Relaxed surfaces of Nb3Sn5Ru8Sr2K (P4/mmm)

Miller indices refer to the conventional cell with roughly a = 4.5 Å, c = 20.9 Å. A slab's termination, or an adsorbate's site, needn't be the most stable one. Unless it was free, the lattice is the bulk crystal's, which may come from another functional.

A (112) slab (4 K, 12 Nb, 32 Ru, 20 Sn and 8 Sr atoms), relaxed in r2SCAN with the first 26 atoms held:
76
Lattice="6.3381 0 0 0 21.8627 0 0 0 27.0602" pbc="T T F"
Ru 1.585 2.182 11.854
Ru 4.754 2.182 11.854
K 3.169 8.175 12.014
Sn 0 19.107 12.014
Nb 3.169 19.107 12.014
Ru 1.585 14.168 12.173
Ru 4.754 14.168 12.173
Sn 3.169 0.333 12.95
Nb 0 0.364 12.959
Sr 0 11.383 12.985
Ru 1.585 17.159 13.079
Ru 4.754 17.159 13.079
Sn 3.169 12.139 13.214
Sn 0 3.293 13.846
Ru 1.585 20.136 13.981
Ru 4.754 20.136 13.981
Sr 3.169 4.049 14.075
Sn 0 15.098 14.111
Nb 3.169 15.068 14.102
Ru 1.585 1.264 14.887
Ru 4.754 1.264 14.887
K 0 7.256 15.047
Nb 0 18.188 15.047
Sn 3.169 18.188 15.047
Ru 1.585 13.249 15.206
Ru 4.754 13.249 15.206
Sn 0 3.95 7.213
Sr 3.169 5.295 7.587
Sn 0 17.145 7.89
Ru 1.53 0.019 8.197
Ru 4.808 0.019 8.197
Nb 3.169 16.905 8.217
K 0 9.494 8.573
Sn 3.169 19.936 8.782
Ru 1.696 2.997 8.914
Ru 4.642 2.997 8.914
Nb 0 20.106 8.914
Ru 1.505 15.302 9.152
Ru 4.833 15.302 9.152
Nb 3.169 1.165 9.874
Sr 3.169 12.567 9.859
Sn 0 1.268 9.971
Sn 0 13.152 10.077
Ru 1.639 18.068 10.059
Ru 4.699 18.068 10.059
Sn 3.169 4.216 10.809
Sr 0 4.882 10.761
Ru 1.587 20.993 10.964
Ru 4.751 20.993 10.964
Sn 3.169 16.015 11.13
Nb 0 16.074 11.094
Sn 0 21.28 15.93
Nb 3.169 21.221 15.967
Ru 1.582 16.302 16.097
Ru 4.756 16.302 16.097
Sr 3.169 10.55 16.299
Sn 0 11.215 16.251
Sn 3.169 2.28 16.984
Ru 1.53 19.226 17.002
Ru 4.808 19.226 17.002
Sn 3.169 14.164 17.09
Sr 0 2.864 17.201
Nb 0 14.267 17.186
Ru 1.664 0.13 17.908
Ru 4.674 0.13 17.908
Ru 1.473 12.435 18.147
Ru 4.865 12.435 18.147
Nb 3.169 17.188 18.146
Sn 0 17.359 18.279
K 3.169 5.937 18.487
Nb 0 20.39 18.844
Ru 1.639 15.412 18.863
Ru 4.699 15.412 18.863
Sn 3.169 20.149 19.17
Sr 0 10.137 19.473
Sn 3.169 11.481 19.847
